Relaxed structures from a DFT study of interstitial F in InGaZnO4 (P2/m)

They can include metastable forms and reference structures, such as a clean host or a free molecule. Learned potentials proposed many of the starting structures, and made any amorphous part.

The perfect supercell (24 Ga, 24 In, 96 O and 24 Zn atoms), relaxed in r2SCAN:
168
Lattice="-6.6269 -7.6318 8.5523 -6.6422 7.5823 -8.6074 -3.3892 -9.5682 -8.6349" pbc="T T T"
O -9.965 -1.948 -14.949
Ga -8.351 -2.918 -14.746
O -13.344 -5.801 -12.831
O -6.709 -5.776 -12.803
O -8.357 -2.922 -12.803
O -10.005 -0.068 -12.803
O -10.003 -5.775 -12.7
O -11.651 -2.921 -12.7
O -8.312 2.812 -12.673
In -11.677 -4.839 -11.694
In -8.36 -4.827 -11.681
In -10.008 -1.972 -11.681
In -6.691 -1.96 -11.667
In -8.339 0.894 -11.667
O -11.704 -6.757 -10.688
O -6.717 -3.878 -10.661
O -8.365 -1.024 -10.661
O -8.363 -6.731 -10.558
O -10.011 -3.877 -10.558
Zn -11.677 -6.742 -8.707
Zn -5.043 -6.717 -8.679
Zn -6.691 -3.863 -8.679
Zn -8.339 -1.009 -8.679
Ga -13.356 -9.614 -8.643
Ga -6.722 -9.589 -8.615
Ga -8.369 -6.735 -8.615
Ga -10.017 -3.881 -8.615
Ga -5.031 -1.002 -8.588
Ga -6.679 1.853 -8.588
O -13.39 -7.731 -8.439
O -6.755 -7.706 -8.412
O -8.403 -4.852 -8.412
O -10.051 -1.997 -8.412
O -6.712 3.736 -8.384
O -9.972 -7.66 -8.319
O -11.62 -4.806 -8.319
O -4.985 -4.781 -8.292
O -6.633 -1.927 -8.292
O -8.281 0.928 -8.292
O -13.375 -9.625 -6.49
O -6.741 -9.6 -6.462
O -15.023 -6.771 -6.49
O -8.389 -6.746 -6.462
O -10.037 -3.892 -6.462
O -11.685 -1.038 -6.462
O -9.957 -9.555 -6.369
O -11.605 -6.7 -6.369
O -3.402 -3.867 -6.435
O -13.253 -3.846 -6.369
O -5.05 -1.013 -6.435
O -6.698 1.842 -6.435
O -8.346 4.696 -6.435
O -4.971 -6.676 -6.342
O -6.619 -3.821 -6.342
O -8.267 -0.967 -6.342
O -9.914 1.887 -6.342
O -4.928 4.766 -6.314
Ga -8.343 -10.525 -6.166
Ga -9.991 -7.671 -6.166
Ga -11.639 -4.817 -6.166
Zn -11.67 -10.543 -6.102
Zn -5.035 -10.519 -6.075
Zn -13.318 -7.689 -6.102
Zn -6.683 -7.664 -6.075
Ga -3.356 -7.646 -6.138
Zn -8.331 -4.81 -6.075
Ga -5.004 -4.792 -6.138
Zn -9.979 -1.956 -6.075
Ga -6.652 -1.938 -6.138
Ga -8.3 0.916 -6.138
Zn -3.344 -1.931 -6.047
Zn -4.992 0.923 -6.047
Zn -6.64 3.778 -6.047
O -8.349 -10.529 -4.223
O -9.997 -7.675 -4.223
O -11.645 -4.821 -4.223
O -5.011 -4.796 -4.196
O -13.293 -1.966 -4.223
O -6.659 -1.941 -4.196
O -8.307 0.913 -4.196
O -9.995 -13.382 -4.121
O -11.643 -10.528 -4.121
O -13.291 -7.674 -4.121
O -6.657 -7.649 -4.093
O -8.305 -4.795 -4.093
O -9.952 -1.94 -4.093
O -3.318 -1.916 -4.066
O -11.6 0.914 -4.093
O -4.966 0.939 -4.066
In -11.67 -12.446 -3.114
In -8.352 -12.434 -3.101
In -10 -9.579 -3.101
In -6.683 -9.567 -3.087
In -11.648 -6.725 -3.101
In -8.331 -6.713 -3.087
In -5.014 -6.7 -3.073
In -13.296 -3.871 -3.101
In -9.979 -3.858 -3.087
In -6.662 -3.846 -3.073
In -3.344 -3.834 -3.059
In -11.627 -1.004 -3.087
In -8.31 -0.992 -3.073
In -4.992 -0.979 -3.059
In -9.958 1.862 -3.073
In -6.64 1.875 -3.059
In -1.675 -0.967 -3.046
In -3.323 1.887 -3.046
O -11.696 -14.364 -2.108
O -6.71 -11.485 -2.081
O -8.358 -8.631 -2.081
O -10.005 -5.777 -2.081
O -3.371 -5.752 -2.053
O -11.653 -2.922 -2.081
O -5.019 -2.898 -2.053
O -6.667 -0.043 -2.053
O -8.356 -14.338 -1.978
O -10.003 -11.484 -1.978
O -11.651 -8.63 -1.978
O -5.017 -8.605 -1.951
O -13.299 -5.775 -1.978
O -6.665 -5.751 -1.951
O -8.313 -2.896 -1.951
O -9.961 -0.042 -1.951
O -1.678 -2.872 -1.923
O -3.326 -0.017 -1.923
Zn -6.683 -11.47 -0.099
Zn -8.331 -8.616 -0.099
Zn -9.979 -5.761 -0.099
Zn -3.344 -5.737 -0.072
Zn -11.627 -2.907 -0.099
Zn -4.992 -2.882 -0.072
Zn -6.64 -0.028 -0.072
Ga -8.362 -14.342 -0.036
Ga -10.01 -11.488 -0.036
Ga -5.023 -8.609 -0.008
Ga -6.671 -5.754 -0.008
Ga -8.319 -2.9 -0.008
Ga -1.684 -2.875 0.019
O -8.396 -12.459 0.168
O -10.043 -9.604 0.168
O -11.691 -6.75 0.168
O -5.057 -6.725 0.196
O -6.705 -3.871 0.196
O -8.353 -1.017 0.196
O -1.718 -0.992 0.223
O -9.964 -15.267 0.261
O -6.625 -9.534 0.288
O -8.273 -6.679 0.288
O -9.921 -3.825 0.288
O -3.287 -3.8 0.316
O -11.569 -0.971 0.288
O -4.935 -0.946 0.316
O -6.69 -5.765 2.145
O -8.338 -2.911 2.145
O -8.259 -8.574 2.238
O -9.907 -5.72 2.238
O -4.92 -2.841 2.265
Ga -6.645 -9.545 2.442
Ga -8.293 -6.691 2.442
Ga -9.941 -3.836 2.442
Zn -8.323 -12.417 2.505
Zn -4.985 -6.684 2.533
Zn -6.633 -3.829 2.533
Ga -3.306 -3.812 2.469
O -8.299 -6.694 4.384
In -6.633 -5.732 5.52
O -6.659 -7.65 6.526
Zn -6.632 -7.635 8.508

A periodic cell (1 F, 24 Ga, 24 In, 96 O and 24 Zn atoms, net moment 1 μB), relaxed in HSE06:
169
Lattice="-6.6269 -7.6318 8.5523 -6.6422 7.5823 -8.6074 -3.3892 -9.5682 -8.6349" pbc="T T T"
O -9.972 -1.947 -14.95
O -13.37 -5.814 -12.798
O -6.713 -5.777 -12.828
O -8.37 -2.92 -12.819
O -10.001 -0.071 -12.785
O -10.014 -5.765 -12.725
O -11.655 -2.894 -12.667
O -8.301 2.809 -12.651
In -11.683 -4.836 -11.721
In -8.366 -4.829 -11.721
In -10.007 -1.973 -11.664
In -6.706 -1.973 -11.721
In -8.341 0.889 -11.649
O -11.7 -6.756 -10.713
O -6.718 -3.889 -10.702
O -8.349 -1.041 -10.664
O -8.373 -6.722 -10.587
O -10.009 -3.884 -10.576
O -6.719 1.824 -10.502
Ga -13.35 -9.616 -8.651
Zn -11.677 -6.733 -8.729
Zn -5.041 -6.736 -8.7
Zn -13.312 -3.897 -8.706
Zn -6.707 -3.943 -8.722
Zn -8.317 -1.01 -8.678
Ga -6.755 -9.547 -8.649
Ga -14.997 -6.789 -8.643
Ga -8.385 -6.726 -8.643
Ga -10.024 -3.881 -8.635
Ga -11.657 -1.029 -8.606
Ga -6.775 1.986 -8.551
O -13.378 -7.737 -8.442
O -6.776 -7.681 -8.441
O -8.425 -4.86 -8.423
O -10.046 -2.006 -8.421
O -9.973 -7.64 -8.323
O -11.61 -4.808 -8.319
O -4.986 -4.805 -8.291
O -6.641 -2.03 -8.283
O -8.303 0.934 -8.287
O -6.915 3.886 -8.339
O -5.074 0.429 -8.08
O -13.376 -9.624 -6.486
O -6.763 -9.565 -6.457
O -15.025 -6.789 -6.483
O -8.391 -6.736 -6.451
O -11.682 -1.039 -6.462
O -6.704 1.883 -6.49
O -13.244 -3.852 -6.358
O -10.041 -3.893 -6.448
O -3.397 -3.909 -6.42
O -8.263 -0.963 -6.366
O -9.937 -9.523 -6.334
O -11.598 -6.689 -6.346
O -4.969 -6.69 -6.326
O -6.618 -3.849 -6.309
O -5.064 -1.034 -6.323
O -9.913 1.915 -6.335
O -8.424 4.761 -6.339
O -4.922 4.77 -6.339
Ga -14.981 -10.549 -6.218
Ga -8.339 -10.506 -6.15
Ga -8.299 0.931 -6.16
Zn -11.651 -10.51 -6.104
Zn -13.311 -7.689 -6.092
Ga -9.985 -7.652 -6.147
Ga -3.357 -7.654 -6.123
Ga -11.633 -4.814 -6.14
Ga -5.004 -4.811 -6.127
Zn -9.979 -1.959 -6.062
Ga -6.677 -1.967 -6.146
Zn -3.326 -1.96 -6.074
Zn -4.978 0.965 -6.052
Zn -6.695 3.845 -6.093
Zn -5.066 -10.474 -6.046
Zn -6.695 -7.648 -6.046
Zn -8.343 -4.812 -6.046
O -8.333 -10.532 -4.205
O -9.999 -7.661 -4.203
O -11.648 -4.817 -4.185
O -5.012 -4.806 -4.187
O -13.295 -1.971 -4.22
O -6.677 -1.946 -4.208
O -8.303 0.918 -4.221
O -9.976 -13.399 -4.092
O -11.639 -10.521 -4.115
O -13.284 -7.664 -4.104
O -6.657 -7.646 -4.059
O -8.316 -4.791 -4.061
O -9.955 -1.948 -4.078
O -3.324 -1.91 -4.093
O -11.598 0.902 -4.08
O -4.966 0.967 -4.091
In -11.67 -12.454 -3.158
In -8.351 -12.442 -3.077
In -9.982 -9.589 -3.146
In -6.681 -9.565 -3.058
In -11.648 -6.709 -3.087
In -8.323 -6.716 -3.07
In -5.009 -6.7 -3.058
In -13.306 -3.868 -3.067
In -6.658 -3.843 -3.086
In -3.353 -3.829 -3.088
In -11.63 -1.009 -3.079
In -8.308 -0.982 -3.098
In -4.998 -0.968 -3.114
In -1.686 -0.955 -3.079
In -9.958 1.857 -3.073
In -6.644 1.891 -3.091
In -3.327 1.901 -3.065
In -9.979 -3.858 -3.047
O -11.703 -14.365 -2.132
O -6.705 -11.491 -2.082
O -8.37 -8.645 -2.077
O -9.971 -5.807 -2.064
O -3.373 -5.738 -2.061
O -11.662 -2.911 -2.075
O -5.02 -2.874 -2.093
O -6.659 -0.027 -2.1
O -8.354 -14.36 -1.972
O -10.011 -11.499 -1.991
O -11.648 -8.66 -2.031
O -8.281 -2.867 -1.969
O -1.726 -2.839 -1.967
O -9.949 -0.044 -1.959
O -3.347 -0.001 -1.962
O -5.012 -8.598 -1.939
O -6.65 -5.736 -1.947
Ga -11.65 -8.898 -0.184
F -11.644 -5.062 -0.205
Ga -9.99 -11.57 -0.053
Zn -8.325 -8.635 -0.098
Zn -9.791 -5.652 -0.072
Zn -3.352 -5.707 -0.076
Zn -11.639 -2.941 -0.072
Zn -4.999 -2.845 -0.107
Zn -6.62 0.016 -0.117
Ga -6.629 -5.741 -0.007
Ga -8.223 -2.82 -0.039
Ga -1.804 -2.781 -0.032
O -8.376 -12.493 0.16
O -10.021 -9.704 0.18
O -5.039 -6.729 0.198
O -6.673 -3.856 0.19
O -8.313 -0.961 0.197
O -1.768 -0.931 0.202
O -9.965 -15.271 0.257
O -6.613 -9.544 0.291
O -8.207 -6.7 0.285
O -3.332 -3.77 0.316
O -9.771 -3.682 0.334
O -11.564 -0.96 0.28
O -4.943 -0.92 0.304
O -6.673 -5.755 2.145
O -8.249 -8.575 2.229
O -9.867 -5.689 2.182
O -8.272 -2.866 2.237
O -4.925 -2.809 2.29
Ga -6.637 -9.551 2.449
Ga -8.272 -6.685 2.437
Ga -9.891 -3.788 2.399
Zn -8.311 -12.438 2.528
Zn -4.973 -6.681 2.543
Ga -3.331 -3.788 2.502
Zn -6.61 -3.822 2.558
O -8.3 -6.688 4.37
In -6.63 -5.739 5.527
O -6.672 -7.655 6.51
Zn -6.636 -7.641 8.498

A periodic cell (1 F, 24 Ga, 24 In, 96 O and 24 Zn atoms, charge -1), relaxed in HSE06:
169
Lattice="-6.6269 -7.6318 8.5523 -6.6422 7.5823 -8.6074 -3.3892 -9.5682 -8.6349" pbc="T T T"
O -9.956 -1.935 -14.947
O -13.348 -5.801 -12.848
O -6.704 -5.778 -12.813
O -8.357 -2.923 -12.818
O -10.007 -0.059 -12.802
O -9.999 -5.784 -12.729
O -11.659 -2.907 -12.719
O -8.298 2.801 -12.661
In -11.676 -4.838 -11.753
In -8.366 -4.827 -11.722
In -10.011 -1.976 -11.717
In -6.696 -1.966 -11.695
In -8.34 0.891 -11.663
O -11.698 -6.745 -10.724
O -6.731 -3.883 -10.682
O -8.371 -1.041 -10.685
O -8.374 -6.72 -10.583
O -10.018 -3.88 -10.592
Ga -14.998 -6.761 -8.652
Zn -11.665 -6.715 -8.739
Zn -5.044 -6.724 -8.693
Ga -10.03 -3.876 -8.652
Zn -6.692 -3.871 -8.7
Zn -8.347 -1.045 -8.701
Ga -13.295 -9.572 -8.645
Ga -6.8 -9.541 -8.625
Ga -8.392 -6.711 -8.641
Ga -5.026 -1.036 -8.59
Ga -6.684 1.757 -8.585
Ga -8.249 4.754 -8.598
O -13.366 -7.7 -8.443
O -6.789 -7.67 -8.421
O -8.422 -4.837 -8.426
O -10.066 -2.009 -8.424
O -9.976 -7.644 -8.328
O -11.617 -4.793 -8.322
O -4.985 -4.782 -8.292
O -6.634 -1.942 -8.292
O -8.294 0.87 -8.284
O -6.733 3.549 -8.266
O -15.019 -6.77 -6.489
O -8.41 -6.723 -6.452
O -11.692 -1.041 -6.456
O -13.315 -9.585 -6.391
O -6.818 -9.542 -6.364
O -11.592 -6.682 -6.354
O -10.044 -3.888 -6.441
O -3.4 -3.881 -6.427
O -13.244 -3.834 -6.354
O -5.045 -1.051 -6.432
O -6.697 1.741 -6.351
O -8.321 4.713 -6.417
O -9.964 -9.532 -6.341
O -4.972 -6.674 -6.335
O -6.616 -3.831 -6.332
O -8.27 -1 -6.322
O -9.901 1.887 -6.344
O -4.914 4.772 -6.32
Ga -14.938 -10.524 -6.232
Zn -11.654 -10.544 -6.076
Ga -8.366 -10.512 -6.135
Zn -5.078 -10.482 -6.127
Zn -13.305 -7.663 -6.079
Ga -9.993 -7.659 -6.141
Ga -3.353 -7.645 -6.143
Ga -11.637 -4.809 -6.141
Zn -8.341 -4.798 -6.064
Ga -5.004 -4.797 -6.132
Ga -6.653 -1.952 -6.125
Ga -8.312 0.881 -6.119
Zn -6.633 3.722 -6.105
Zn -6.705 -7.628 -6.047
Zn -9.993 -1.96 -6.048
Zn -3.332 -1.944 -6.03
Zn -4.975 0.886 -6.035
O -8.375 -10.54 -4.19
O -9.995 -7.675 -4.198
O -11.655 -4.834 -4.208
O -5.014 -4.799 -4.186
O -13.294 -1.967 -4.175
O -6.657 -1.948 -4.185
O -8.33 0.895 -4.178
O -9.994 -13.372 -4.121
O -11.629 -10.539 -4.089
O -13.287 -7.666 -4.093
O -6.658 -7.627 -4.06
O -8.292 -4.798 -4.074
O -9.957 -1.925 -4.07
O -3.317 -1.903 -4.056
O -11.586 0.903 -4.086
O -4.956 0.931 -4.054
In -11.673 -12.447 -3.111
In -8.346 -12.436 -3.1
In -10.001 -9.584 -3.075
In -6.683 -9.568 -3.107
In -11.646 -6.728 -3.087
In -8.329 -6.716 -3.064
In -5.01 -6.703 -3.056
In -9.961 -3.87 -3.104
In -6.657 -3.845 -3.055
In -3.355 -3.844 -3.075
In -8.314 -0.995 -3.068
In -4.992 -0.981 -3.059
In -9.96 1.866 -3.083
In -6.644 1.875 -3.099
In -3.324 1.891 -3.055
In -13.297 -3.871 -3.046
In -11.638 -1.009 -3.024
In -1.674 -0.969 -2.999
O -11.706 -14.353 -2.125
O -6.695 -11.487 -2.106
O -8.35 -8.639 -2.081
O -9.997 -5.792 -2.079
O -3.373 -5.763 -2.054
O -11.571 -2.985 -2.11
O -5.022 -2.894 -2.056
O -6.669 -0.032 -2.076
O -8.345 -14.327 -1.988
O -10.002 -11.5 -1.971
O -11.655 -8.647 -1.979
O -5.013 -8.611 -1.963
O -13.302 -5.802 -1.975
O -1.778 -2.929 -1.957
O -6.661 -5.746 -1.941
O -8.296 -2.893 -1.948
O -9.952 -0.03 -1.946
O -3.345 -0.003 -1.931
F -13.293 -1.964 -0.724
Zn -6.677 -11.463 -0.121
Zn -8.32 -8.62 -0.095
Zn -9.98 -5.761 -0.094
Zn -3.321 -5.716 -0.066
Zn -11.64 -2.907 -0.075
Zn -4.957 -2.87 -0.069
Zn -6.646 -0.006 -0.091
Ga -10.004 -11.503 -0.036
Ga -5.027 -8.609 -0.02
Ga -6.663 -5.753 0
Ga -8.31 -2.895 -0.007
Zn -0.016 -0.01 -0.026
O -8.386 -12.46 0.165
O -10.035 -9.623 0.162
O -11.68 -6.797 0.168
O -5.052 -6.728 0.191
O -6.692 -3.87 0.2
O -8.329 -1.01 0.195
O -9.959 -15.251 0.261
O -6.617 -9.536 0.279
O -8.263 -6.681 0.293
O -9.904 -3.825 0.292
O -3.249 -3.78 0.334
O -4.973 -0.928 0.324
O -1.888 -0.911 0.341
O -11.442 -0.889 0.384
O -8.331 -2.907 2.146
O -8.244 -8.58 2.244
O -6.687 -5.768 2.155
O -9.903 -5.723 2.231
O -4.909 -2.822 2.27
Ga -8.29 -6.693 2.448
Ga -9.938 -3.832 2.428
Ga -3.279 -3.796 2.436
Zn -8.312 -12.421 2.521
Ga -6.637 -9.544 2.481
Zn -4.973 -6.686 2.544
Zn -6.62 -3.823 2.523
O -8.316 -6.697 4.378
In -6.633 -5.711 5.481
O -6.674 -7.543 6.487
